Relaxed structures from a DFT study of Fe in place of Al at the 180° domain wall on (21-30) in wurtzite AlN

They can include metastable forms and reference structures, such as a clean host or a free molecule. Learned potentials proposed many of the starting structures, and made any amorphous part.

The defect with the wall at one place (Al107FeN108, net moment 5 μB), relaxed in r2SCAN+rVV10:
216
Lattice="9.9454 0 0 0 8.2116 0 -0.0002 2.931 27.5021" pbc="T T T"
N 2.641 0.24 0.377
N 7.613 0.241 0.378
Al 4.556 0.252 0.383
Al 9.527 0.252 0.385
N 0.154 1.984 0.718
Al 2.069 1.971 0.72
N 5.126 1.984 0.717
Al 7.041 1.971 0.72
N 2.637 5.527 1.399
Al 4.557 5.53 1.407
N 7.609 5.527 1.399
Al 9.529 5.53 1.408
N 0.167 7.279 1.714
Al 2.054 7.273 1.705
N 5.14 7.279 1.714
Al 7.026 7.273 1.705
N 2.651 2.59 2.392
Al 4.541 2.588 2.387
N 7.623 2.59 2.392
Al 9.514 2.588 2.387
N 0.165 4.341 2.73
Al 2.056 4.346 2.723
N 5.138 4.341 2.73
Al 7.029 4.346 2.723
N 2.646 7.866 3.403
Al 4.543 7.868 3.408
N 7.619 7.866 3.403
Al 9.515 7.868 3.408
N 0.16 1.415 3.745
Al 2.058 1.412 3.745
N 5.133 1.415 3.744
Al 7.031 1.412 3.745
N 2.647 4.93 4.42
Al 4.543 4.93 4.423
N 7.62 4.93 4.42
Al 9.516 4.93 4.423
N 0.16 6.69 4.756
Al 2.059 6.691 4.755
N 5.133 6.69 4.756
Al 7.032 6.691 4.755
N 2.647 1.999 5.438
Al 4.546 1.999 5.439
N 7.619 1.999 5.438
Al 9.518 1.999 5.439
N 0.161 3.759 5.775
Al 2.057 3.759 5.771
N 5.133 3.759 5.775
Al 7.03 3.759 5.771
N 2.647 7.274 6.45
Al 4.544 7.277 6.449
N 7.619 7.275 6.45
Al 9.517 7.277 6.449
N 0.16 0.823 6.791
Al 2.057 0.821 6.787
N 5.133 0.823 6.792
Al 7.029 0.821 6.787
N 2.651 4.348 7.464
Al 4.543 4.343 7.471
N 7.624 4.348 7.465
Al 9.515 4.343 7.471
N 0.164 6.1 7.802
Al 2.055 6.101 7.807
N 5.137 6.1 7.803
Al 7.027 6.101 7.807
N 2.654 1.41 8.481
Al 4.54 1.416 8.49
N 7.626 1.41 8.481
Al 9.513 1.417 8.49
N 0.151 3.162 8.795
Al 2.071 3.159 8.787
N 5.123 3.162 8.796
Al 7.043 3.16 8.788
N 2.64 6.705 9.477
Al 4.555 6.718 9.474
N 7.612 6.706 9.477
Al 9.527 6.719 9.473
N 0.155 8.449 9.816
Al 2.069 8.437 9.812
N 5.127 8.449 9.818
Al 7.041 8.437 9.812
Al 0.254 3.77 10.572
N 2.169 3.759 10.567
Al 5.227 3.771 10.573
N 7.141 3.759 10.568
Al 2.741 5.489 10.908
N 4.656 5.503 10.906
Al 7.713 5.49 10.909
N 9.629 5.502 10.902
Al 0.252 9.048 11.596
N 2.173 9.045 11.589
Al 5.225 9.048 11.598
N 7.145 9.045 11.589
Al 2.756 2.579 11.895
N 4.642 2.586 11.904
Al 7.728 2.58 11.895
N 9.615 2.586 11.902
Al 0.269 6.107 12.57
N 2.159 6.108 12.579
Al 5.241 6.106 12.576
N 7.131 6.108 12.58
Al 2.753 7.864 12.914
N 4.645 7.86 12.921
Al 7.725 7.864 12.914
N 9.617 7.859 12.918
Al 0.266 3.175 13.597
N 2.163 3.173 13.593
Al 5.24 3.175 13.599
N 7.136 3.173 13.595
Al 2.751 4.931 13.933
N 4.648 4.933 13.933
Al 7.725 4.932 13.934
N 9.623 4.936 13.923
Al 0.266 8.446 14.61
N 2.163 8.447 14.612
Al 5.239 8.448 14.615
N 7.135 8.448 14.611
Al 2.75 1.996 14.946
N 4.648 1.997 14.948
Al 7.723 1.997 14.948
N 9.622 1.991 14.941
Al 0.267 5.522 15.614
N 2.164 5.518 15.626
Al 5.237 5.519 15.625
N 7.132 5.521 15.624
Al 2.751 7.277 15.968
N 4.647 7.277 15.968
Al 7.723 7.278 15.967
N 9.622 7.278 15.966
Al 0.267 2.577 16.635
N 2.164 2.583 16.641
Al 5.237 2.581 16.643
N 7.131 2.579 16.643
N 9.599 4.326 16.922
Al 2.76 4.34 16.973
N 4.657 4.342 16.978
Al 7.71 4.342 16.978
Al 0.266 7.872 17.656
N 2.163 7.864 17.662
Al 5.237 7.865 17.66
N 7.132 7.864 17.658
Al 2.75 9.625 18
N 4.647 9.624 18.001
Al 7.724 9.622 18
N 9.623 9.631 17.997
Fe 0.26 4.929 18.678
N 2.225 4.929 18.678
Al 5.23 4.929 18.679
N 7.134 4.929 18.678
Al 2.76 6.7 19.02
N 4.657 6.696 19.02
Al 7.71 6.695 19.02
N 9.6 6.752 19.031
Al 0.265 10.195 19.699
N 2.163 10.206 19.697
Al 5.237 10.204 19.696
N 7.133 10.202 19.694
Al 2.76 3.749 20.042
N 4.657 3.753 20.039
Al 7.71 3.752 20.038
N 9.6 3.716 20.083
Al 0.267 7.279 20.725
N 2.164 7.275 20.714
Al 5.237 7.277 20.717
N 7.131 7.276 20.718
Al 2.751 9.035 21.055
N 4.647 9.036 21.054
Al 7.726 9.034 21.053
N 9.623 9.033 21.063
Al 0.266 4.34 21.744
N 2.164 4.341 21.73
Al 5.237 4.342 21.733
N 7.132 4.344 21.733
Al 2.751 6.101 22.068
N 4.647 6.102 22.069
Al 7.723 6.102 22.069
N 9.622 6.1 22.072
N 2.163 9.622 22.749
Al 5.237 9.622 22.749
N 7.136 9.623 22.747
Al 0.263 9.624 22.754
Al 2.753 3.17 23.084
N 4.648 3.171 23.086
Al 7.726 3.171 23.083
N 9.622 3.171 23.097
Al 0.264 6.689 23.764
N 2.163 6.686 23.762
Al 5.238 6.689 23.761
N 7.136 6.686 23.762
Al 2.753 8.444 24.098
N 4.65 8.447 24.103
Al 7.726 8.445 24.098
N 9.622 8.447 24.105
Al 0.267 3.756 24.789
N 2.159 3.76 24.777
Al 5.239 3.755 24.783
N 7.131 3.76 24.776
Al 2.755 5.513 25.12
N 4.645 5.512 25.115
Al 7.727 5.513 25.12
N 9.618 5.512 25.118
Al 0.269 9.04 25.803
N 2.156 9.034 25.793
Al 5.242 9.04 25.801
N 7.129 9.034 25.793
Al 2.74 10.783 26.1
N 4.659 10.786 26.108
Al 7.712 10.784 26.1
N 9.632 10.786 26.111
Al 0.254 6.131 26.788
N 2.17 6.117 26.79
Al 5.227 6.131 26.787
N 7.142 6.118 26.79
Al 2.741 7.849 27.123
Al 7.713 7.849 27.123
N 4.655 7.861 27.129
N 9.628 7.861 27.13

The defect with the wall at one place (Al107FeN108, net moment 5 μB), relaxed in r2SCAN+rVV10:
216
Lattice="9.9454 0 0 0 8.2116 0 -0.0002 2.931 27.5021" pbc="T T T"
N 2.643 0.24 0.374
N 7.616 0.24 0.373
Al 4.558 0.252 0.379
Al 9.531 0.252 0.378
N 0.156 1.984 0.708
Al 2.071 1.971 0.715
N 5.129 1.984 0.712
Al 7.044 1.971 0.714
N 2.64 5.527 1.395
Al 4.56 5.53 1.404
N 7.612 5.527 1.395
Al 9.532 5.53 1.402
N 0.17 7.279 1.708
Al 2.056 7.273 1.701
N 5.142 7.279 1.71
Al 7.029 7.272 1.701
N 2.654 2.59 2.386
Al 4.544 2.588 2.382
N 7.625 2.59 2.385
Al 9.516 2.589 2.376
N 0.168 4.34 2.724
Al 2.059 4.346 2.72
N 5.14 4.341 2.727
Al 7.031 4.346 2.72
N 2.648 7.867 3.401
Al 4.545 7.868 3.405
N 7.622 7.866 3.399
Al 9.519 7.869 3.403
N 0.162 1.418 3.729
Al 2.06 1.413 3.74
N 5.136 1.415 3.739
Al 7.034 1.412 3.738
N 2.65 4.93 4.417
Al 4.546 4.93 4.421
N 7.622 4.928 4.418
Al 9.519 4.928 4.416
N 0.162 6.684 4.747
Al 2.061 6.69 4.753
N 5.136 6.69 4.754
Al 7.035 6.69 4.751
N 2.653 2.003 5.431
Al 4.547 2.001 5.431
N 7.621 1.999 5.432
Al 9.518 2.004 5.42
N 0.163 3.76 5.772
Al 2.062 3.759 5.772
N 5.137 3.759 5.774
Al 7.034 3.759 5.774
N 2.653 7.272 6.449
Al 4.547 7.274 6.449
N 7.621 7.277 6.447
Al 9.518 7.271 6.441
N 0.185 0.807 6.728
Al 2.075 0.824 6.784
N 5.128 0.824 6.784
Al 7.025 0.822 6.778
N 2.652 4.346 7.464
Al 4.547 4.347 7.466
N 7.621 4.346 7.468
Al 9.518 4.354 7.462
N 0.162 6.112 7.803
Al 2.06 6.104 7.805
N 5.138 6.105 7.807
Al 7.034 6.107 7.806
N 2.651 1.41 8.484
Al 4.555 1.411 8.484
N 7.56 1.411 8.484
Fe 9.525 1.411 8.484
N 0.185 3.233 8.836
Al 2.075 3.176 8.825
N 5.128 3.177 8.825
Al 7.025 3.182 8.826
N 2.652 6.683 9.5
Al 4.547 6.685 9.502
N 7.621 6.688 9.503
Al 9.519 6.677 9.505
Al 2.074 8.446 9.844
N 5.128 8.446 9.845
Al 7.025 8.443 9.848
N 0.185 8.409 9.889
N 2.653 3.757 10.524
Al 4.548 3.758 10.523
N 7.621 3.757 10.52
Al 9.518 3.761 10.53
N 0.162 5.515 10.869
Al 2.059 5.516 10.859
N 5.137 5.517 10.86
Al 7.034 5.517 10.861
N 2.653 9.037 11.538
Al 4.548 9.035 11.539
N 7.621 9.034 11.536
Al 9.518 9.033 11.55
N 0.163 2.582 11.877
Al 2.061 2.583 11.875
N 5.137 2.583 11.875
Al 7.033 2.583 11.874
N 2.649 6.104 12.553
Al 4.548 6.104 12.555
N 7.622 6.104 12.555
Al 9.521 6.106 12.56
N 0.163 7.864 12.903
Al 2.059 7.864 12.889
N 5.136 7.864 12.892
Al 7.032 7.863 12.89
N 2.649 3.168 13.569
Al 4.547 3.17 13.567
N 7.622 3.168 13.568
Al 9.52 3.171 13.57
N 0.162 4.928 13.912
Al 2.059 4.927 13.904
N 5.135 4.928 13.909
Al 7.031 4.926 13.904
Al 4.545 8.448 14.589
Al 9.517 8.449 14.595
N 2.654 8.453 14.582
N 7.626 8.453 14.583
N 0.167 1.994 14.924
Al 2.057 1.995 14.927
N 5.139 1.994 14.921
Al 7.03 1.995 14.926
N 2.656 5.516 15.599
Al 4.542 5.522 15.607
N 7.628 5.515 15.599
Al 9.515 5.522 15.609
N 0.153 7.267 15.917
Al 2.073 7.265 15.906
N 5.125 7.268 15.914
Al 7.045 7.265 15.906
N 2.643 2.599 16.596
Al 4.558 2.612 16.593
N 7.615 2.599 16.596
Al 9.53 2.613 16.595
N 0.157 4.343 16.936
Al 2.071 4.331 16.93
N 5.13 4.343 16.935
Al 7.044 4.331 16.93
Al 0.257 7.877 17.693
N 2.172 7.865 17.686
Al 5.229 7.876 17.691
N 7.144 7.864 17.686
Al 2.744 9.595 18.028
N 4.659 9.608 18.025
Al 7.716 9.595 18.028
N 9.631 9.608 18.026
Al 0.256 4.942 18.716
N 2.176 4.94 18.707
Al 5.228 4.942 18.715
N 7.148 4.939 18.707
Al 2.759 6.685 19.013
N 4.645 6.692 19.022
Al 7.731 6.685 19.013
N 9.618 6.692 19.023
Al 0.271 10.212 19.696
N 2.162 10.214 19.7
Al 5.244 10.212 19.695
N 7.134 10.214 19.7
Al 2.756 3.759 20.031
N 4.647 3.754 20.038
Al 7.729 3.759 20.031
N 9.62 3.754 20.038
Al 0.269 7.281 20.717
N 2.166 7.279 20.711
Al 5.242 7.281 20.716
N 7.139 7.279 20.711
Al 2.754 9.037 21.053
N 4.652 9.039 21.053
Al 7.727 9.037 21.053
N 9.625 9.039 21.053
Al 0.269 4.343 21.732
N 2.165 4.343 21.728
Al 5.241 4.343 21.732
N 7.138 4.343 21.728
Al 2.753 6.103 22.064
N 4.652 6.103 22.064
Al 7.726 6.103 22.064
N 9.625 6.103 22.064
Al 0.266 9.623 22.747
N 2.166 9.623 22.746
Al 5.239 9.623 22.747
N 7.138 9.623 22.746
Al 2.755 3.172 23.079
N 4.651 3.172 23.083
Al 7.728 3.172 23.079
N 9.624 3.172 23.083
Al 0.268 6.69 23.757
N 2.166 6.687 23.758
Al 5.24 6.69 23.758
N 7.138 6.687 23.758
Al 2.756 8.445 24.095
N 4.652 8.447 24.1
Al 7.728 8.445 24.095
N 9.625 8.447 24.1
Al 0.27 3.756 24.779
N 2.161 3.76 24.773
Al 5.242 3.756 24.779
N 7.134 3.76 24.773
Al 2.757 5.514 25.115
N 4.648 5.512 25.111
Al 7.73 5.514 25.115
N 9.62 5.512 25.11
Al 0.272 9.041 25.798
N 2.159 9.034 25.789
Al 5.245 9.041 25.798
N 7.131 9.034 25.789
Al 2.742 10.784 26.096
N 4.662 10.787 26.104
Al 7.714 10.784 26.095
N 9.634 10.786 26.103
Al 0.258 6.131 26.781
N 2.173 6.118 26.785
Al 5.229 6.131 26.782
N 7.145 6.118 26.785
Al 2.744 7.85 27.12
Al 7.716 7.849 27.12
N 4.658 7.862 27.126
N 9.63 7.861 27.125

The defect with the wall at one place (Al107FeN108, net moment 5 μB), relaxed in r2SCAN+rVV10:
216
Lattice="9.9454 0 0 0 8.2116 0 -0.0002 2.931 27.5021" pbc="T T T"
N 2.641 0.24 0.374
N 7.614 0.24 0.374
Al 4.556 0.252 0.379
Al 9.528 0.252 0.38
N 0.154 1.984 0.714
Al 2.069 1.971 0.716
N 5.127 1.984 0.714
Al 7.042 1.971 0.717
N 2.638 5.527 1.395
Al 4.558 5.529 1.403
N 7.61 5.527 1.395
Al 9.53 5.53 1.403
N 0.168 7.279 1.71
Al 2.054 7.273 1.701
N 5.141 7.279 1.71
Al 7.027 7.273 1.701
N 2.651 2.589 2.388
Al 4.542 2.588 2.384
N 7.624 2.589 2.388
Al 9.515 2.588 2.383
N 0.166 4.341 2.725
Al 2.057 4.346 2.719
N 5.138 4.341 2.726
Al 7.03 4.346 2.72
N 2.647 7.866 3.399
Al 4.544 7.868 3.405
N 7.62 7.866 3.399
Al 9.516 7.868 3.404
N 0.161 1.415 3.74
Al 2.059 1.412 3.741
N 5.134 1.415 3.741
Al 7.032 1.412 3.742
N 2.648 4.93 4.415
Al 4.545 4.93 4.42
N 7.62 4.93 4.416
Al 9.517 4.93 4.418
N 0.161 6.69 4.752
Al 2.06 6.69 4.752
N 5.134 6.69 4.753
Al 7.033 6.691 4.752
N 2.648 1.999 5.434
Al 4.547 1.998 5.436
N 7.62 1.999 5.435
Al 9.519 1.998 5.435
N 0.162 3.759 5.767
Al 2.058 3.759 5.766
N 5.135 3.759 5.771
Al 7.031 3.759 5.767
N 2.648 7.274 6.447
Al 4.545 7.277 6.447
N 7.62 7.274 6.447
Al 9.518 7.277 6.446
N 0.16 0.823 6.788
Al 2.057 0.82 6.783
N 5.134 0.823 6.789
Al 7.031 0.821 6.785
N 2.653 4.348 7.459
Al 4.544 4.343 7.467
N 7.624 4.347 7.461
Al 9.516 4.343 7.463
N 0.165 6.098 7.797
Al 2.056 6.1 7.804
N 5.138 6.099 7.8
Al 7.028 6.101 7.805
N 2.655 1.409 8.477
Al 4.541 1.415 8.487
N 7.627 1.41 8.481
Al 9.515 1.417 8.488
N 0.156 3.164 8.782
Al 2.074 3.159 8.781
N 5.122 3.162 8.792
Al 7.043 3.16 8.785
N 2.641 6.702 9.474
Al 4.555 6.716 9.472
N 7.612 6.705 9.475
Al 9.527 6.716 9.468
N 0.16 8.442 9.808
Al 2.072 8.434 9.806
N 5.126 8.447 9.815
Al 7.041 8.436 9.811
Al 0.256 3.776 10.558
N 2.17 3.758 10.563
Al 5.226 3.773 10.569
N 7.136 3.763 10.564
Al 2.741 5.489 10.909
N 4.654 5.503 10.908
Al 7.713 5.491 10.909
N 9.629 5.504 10.905
Al 0.255 9.041 11.588
N 2.175 9.043 11.586
Al 5.224 9.044 11.597
N 7.139 9.04 11.59
N 9.592 2.567 11.839
Al 2.764 2.576 11.883
N 4.649 2.584 11.899
Al 7.714 2.578 11.889
Al 0.269 6.116 12.571
N 2.159 6.109 12.582
Al 5.24 6.109 12.576
N 7.128 6.11 12.579
Al 2.752 7.867 12.916
N 4.642 7.861 12.924
Al 7.726 7.865 12.917
N 9.618 7.868 12.92
Fe 0.261 3.173 13.599
N 2.224 3.171 13.595
Al 5.231 3.174 13.601
N 7.135 3.171 13.596
Al 2.76 4.941 13.94
N 4.656 4.939 13.939
Al 7.71 4.935 13.94
N 9.601 4.994 13.95
Al 0.267 8.435 14.622
N 2.163 8.446 14.617
Al 5.239 8.444 14.619
N 7.133 8.441 14.615
Al 2.758 1.99 14.96
N 4.657 1.993 14.957
Al 7.709 1.993 14.956
N 9.6 1.957 15.002
Al 0.267 5.52 15.644
N 2.164 5.516 15.633
Al 5.237 5.518 15.636
N 7.132 5.517 15.637
Al 2.751 7.276 15.974
N 4.647 7.276 15.974
Al 7.726 7.275 15.973
N 9.623 7.274 15.983
N 2.164 2.581 16.65
Al 0.267 2.581 16.663
Al 5.237 2.583 16.652
N 7.132 2.584 16.653
Al 2.751 4.342 16.988
N 4.648 4.343 16.988
Al 7.723 4.342 16.988
N 9.622 4.341 16.991
Al 0.265 7.865 17.672
N 2.163 7.863 17.668
Al 5.238 7.863 17.667
N 7.136 7.863 17.666
Al 2.752 9.621 18.007
N 4.649 9.622 18.006
Al 7.725 9.622 18.006
N 9.622 9.622 18.017
Al 0.264 4.93 18.684
N 2.162 4.929 18.681
Al 5.238 4.93 18.681
N 7.136 4.93 18.682
Al 2.751 6.689 19.021
N 4.649 6.689 19.02
Al 7.724 6.69 19.02
N 9.622 6.689 19.023
Al 0.265 10.209 19.705
N 2.163 10.209 19.7
Al 5.238 10.209 19.699
N 7.135 10.209 19.699
Al 2.752 3.757 20.035
N 4.649 3.757 20.035
Al 7.724 3.757 20.036
N 9.622 3.757 20.038
Al 0.265 7.276 20.715
N 2.163 7.276 20.714
Al 5.238 7.276 20.713
N 7.136 7.276 20.714
Al 2.752 9.035 21.053
N 4.649 9.035 21.053
Al 7.724 9.036 21.053
N 9.622 9.035 21.057
Al 0.265 4.343 21.73
N 2.163 4.344 21.728
Al 5.238 4.343 21.728
N 7.135 4.343 21.728
Al 2.752 6.102 22.067
N 4.649 6.102 22.067
Al 7.724 6.102 22.067
N 9.622 6.102 22.068
Al 0.264 9.622 22.75
N 2.163 9.622 22.747
Al 5.237 9.622 22.747
N 7.136 9.622 22.747
Al 2.753 3.171 23.079
N 4.649 3.171 23.082
Al 7.725 3.171 23.08
N 9.622 3.171 23.083
Al 0.265 6.689 23.76
N 2.163 6.687 23.76
Al 5.238 6.689 23.759
N 7.136 6.687 23.76
Al 2.754 8.445 24.096
N 4.65 8.447 24.101
Al 7.726 8.445 24.096
N 9.623 8.447 24.102
Al 0.267 3.755 24.78
N 2.159 3.76 24.773
Al 5.24 3.755 24.779
N 7.131 3.76 24.773
Al 2.755 5.513 25.117
N 4.646 5.512 25.112
Al 7.728 5.513 25.117
N 9.618 5.512 25.113
Al 0.27 9.041 25.799
N 2.156 9.034 25.79
Al 5.243 9.041 25.799
N 7.129 9.034 25.79
Al 2.74 10.784 26.096
N 4.66 10.786 26.104
Al 7.712 10.784 26.096
N 9.632 10.787 26.104
Al 0.255 6.131 26.784
N 2.17 6.117 26.786
Al 5.228 6.13 26.784
N 7.143 6.117 26.787
Al 2.741 7.849 27.12
Al 7.714 7.849 27.12
N 4.656 7.861 27.126
N 9.628 7.861 27.126

The defect with the wall at one place (Al107FeN108, net moment 5 μB), relaxed in r2SCAN+rVV10:
216
Lattice="9.9454 0 0 0 8.2116 0 -0.0002 2.931 27.5021" pbc="T T T"
N 2.641 0.24 0.374
N 7.614 0.241 0.374
Al 4.556 0.252 0.379
Al 9.528 0.253 0.38
N 0.154 1.984 0.713
Al 2.069 1.971 0.716
N 5.127 1.984 0.713
Al 7.042 1.971 0.716
N 2.637 5.527 1.395
Al 4.557 5.53 1.403
N 7.61 5.527 1.395
Al 9.53 5.53 1.403
N 0.168 7.279 1.71
Al 2.054 7.273 1.701
N 5.14 7.279 1.71
Al 7.027 7.273 1.701
N 2.651 2.59 2.387
Al 4.541 2.588 2.382
N 7.624 2.59 2.387
Al 9.514 2.588 2.382
N 0.165 4.342 2.726
Al 2.057 4.346 2.72
N 5.138 4.342 2.727
Al 7.029 4.347 2.72
N 2.647 7.866 3.399
Al 4.543 7.868 3.405
N 7.619 7.866 3.399
Al 9.516 7.868 3.404
N 0.161 1.415 3.738
Al 2.058 1.412 3.74
N 5.133 1.415 3.739
Al 7.031 1.412 3.74
N 2.647 4.931 4.417
Al 4.544 4.931 4.42
N 7.62 4.931 4.417
Al 9.516 4.931 4.418
N 0.161 6.691 4.753
Al 2.06 6.691 4.753
N 5.133 6.691 4.754
Al 7.032 6.692 4.753
N 2.647 1.999 5.431
Al 4.545 1.998 5.432
N 7.62 2 5.431
Al 9.518 1.998 5.431
N 0.161 3.757 5.767
Al 2.059 3.758 5.769
N 5.133 3.757 5.771
Al 7.031 3.759 5.769
N 2.647 7.277 6.449
N 7.62 7.278 6.448
Al 9.519 7.278 6.449
Al 4.546 7.277 6.45
N 0.16 0.826 6.785
Al 2.057 0.826 6.782
N 5.134 0.826 6.786
Al 7.031 0.826 6.783
N 2.647 4.341 7.463
Al 4.544 4.345 7.462
N 7.619 4.343 7.462
Al 9.517 4.345 7.456
N 0.16 6.101 7.801
Al 2.057 6.099 7.798
N 5.133 6.102 7.804
Al 7.029 6.101 7.798
N 2.652 1.415 8.475
Al 4.543 1.41 8.482
N 7.624 1.416 8.477
Al 9.517 1.41 8.483
N 0.165 3.169 8.807
Al 2.055 3.168 8.82
N 5.136 3.167 8.814
Al 7.026 3.169 8.818
N 2.654 6.685 9.494
Al 4.539 6.695 9.502
N 7.626 6.69 9.493
Al 9.513 6.694 9.499
N 0.156 8.436 9.802
Al 2.075 8.436 9.797
N 5.122 8.441 9.809
Al 7.043 8.44 9.801
N 2.643 3.769 10.49
Al 4.559 3.786 10.487
N 7.604 3.778 10.488
Al 9.518 3.793 10.47
N 0.154 5.517 10.829
Al 2.07 5.5 10.826
N 5.124 5.519 10.832
Al 7.038 5.51 10.825
Al 0.259 9.04 11.58
N 2.173 9.034 11.579
Al 5.228 9.046 11.588
N 7.139 9.035 11.583
Al 2.752 2.551 11.917
N 4.667 2.57 11.917
Al 7.703 2.558 11.919
N 9.614 2.551 11.865
Al 0.254 6.124 12.608
N 2.173 6.111 12.605
Al 5.225 6.118 12.613
N 7.142 6.115 12.603
Al 2.756 7.858 12.913
N 4.641 7.866 12.922
Al 7.729 7.859 12.912
N 9.617 7.872 12.918
Fe 0.263 3.172 13.597
N 2.223 3.171 13.601
Al 5.235 3.173 13.596
N 7.132 3.174 13.6
Al 2.762 4.94 13.936
N 4.653 4.933 13.942
Al 7.713 4.937 13.935
N 9.596 4.99 13.954
Al 0.268 8.439 14.622
N 2.165 8.447 14.614
Al 5.24 8.448 14.619
N 7.134 8.444 14.612
Al 2.761 1.989 14.965
N 4.658 1.996 14.96
Al 7.711 1.993 14.96
N 9.6 1.957 15.005
Al 0.269 5.518 15.648
N 2.165 5.514 15.634
Al 5.239 5.516 15.639
N 7.132 5.515 15.638
Al 2.75 7.275 15.972
N 4.648 7.276 15.972
Al 7.725 7.275 15.97
N 9.624 7.273 15.981
Al 0.267 2.581 16.665
N 2.164 2.581 16.652
Al 5.238 2.583 16.654
N 7.132 2.585 16.654
Al 2.752 4.342 16.989
N 4.648 4.342 16.99
Al 7.724 4.343 16.989
N 9.622 4.34 16.993
Al 0.265 7.864 17.671
N 2.163 7.862 17.666
Al 5.239 7.862 17.666
N 7.136 7.863 17.665
Al 2.752 9.62 18.008
N 4.649 9.621 18.007
Al 7.725 9.622 18.006
N 9.623 9.621 18.018
Al 0.265 4.93 18.685
N 2.163 4.929 18.682
Al 5.238 4.929 18.682
N 7.136 4.93 18.683
Al 2.752 6.689 19.02
N 4.65 6.689 19.02
Al 7.724 6.69 19.02
N 9.622 6.689 19.023
Al 0.266 10.209 19.706
N 2.164 10.209 19.7
Al 5.238 10.208 19.699
N 7.135 10.208 19.699
Al 2.752 3.757 20.036
N 4.65 3.756 20.036
Al 7.724 3.756 20.036
N 9.622 3.757 20.038
Al 0.265 7.276 20.715
N 2.163 7.276 20.713
Al 5.238 7.276 20.713
N 7.136 7.276 20.713
Al 2.752 9.035 21.054
N 4.65 9.035 21.053
Al 7.724 9.035 21.053
N 9.622 9.035 21.057
Al 0.265 4.343 21.73
N 2.163 4.343 21.728
Al 5.238 4.343 21.729
N 7.135 4.343 21.728
Al 2.752 6.102 22.067
N 4.649 6.102 22.067
Al 7.724 6.102 22.067
N 9.622 6.102 22.068
Al 0.264 9.622 22.75
N 2.163 9.622 22.747
Al 5.237 9.622 22.748
N 7.136 9.622 22.747
Al 2.753 3.171 23.08
N 4.649 3.171 23.082
Al 7.726 3.171 23.08
N 9.622 3.171 23.083
Al 0.266 6.689 23.759
N 2.163 6.687 23.76
Al 5.238 6.689 23.758
N 7.136 6.687 23.76
Al 2.754 8.445 24.096
N 4.65 8.447 24.101
Al 7.726 8.445 24.096
N 9.623 8.447 24.102
Al 0.267 3.755 24.78
N 2.159 3.76 24.773
Al 5.24 3.755 24.779
N 7.131 3.76 24.773
Al 2.755 5.513 25.117
N 4.646 5.512 25.112
Al 7.728 5.513 25.117
N 9.618 5.512 25.113
Al 0.27 9.041 25.799
N 2.156 9.034 25.79
Al 5.243 9.041 25.799
N 7.129 9.034 25.79
Al 2.739 10.784 26.096
N 4.66 10.786 26.104
Al 7.712 10.784 26.096
N 9.632 10.786 26.105
Al 0.255 6.131 26.783
N 2.17 6.118 26.786
Al 5.227 6.131 26.783
N 7.143 6.118 26.786
Al 2.741 7.849 27.12
Al 7.713 7.849 27.12
N 4.656 7.861 27.126
N 9.628 7.861 27.126
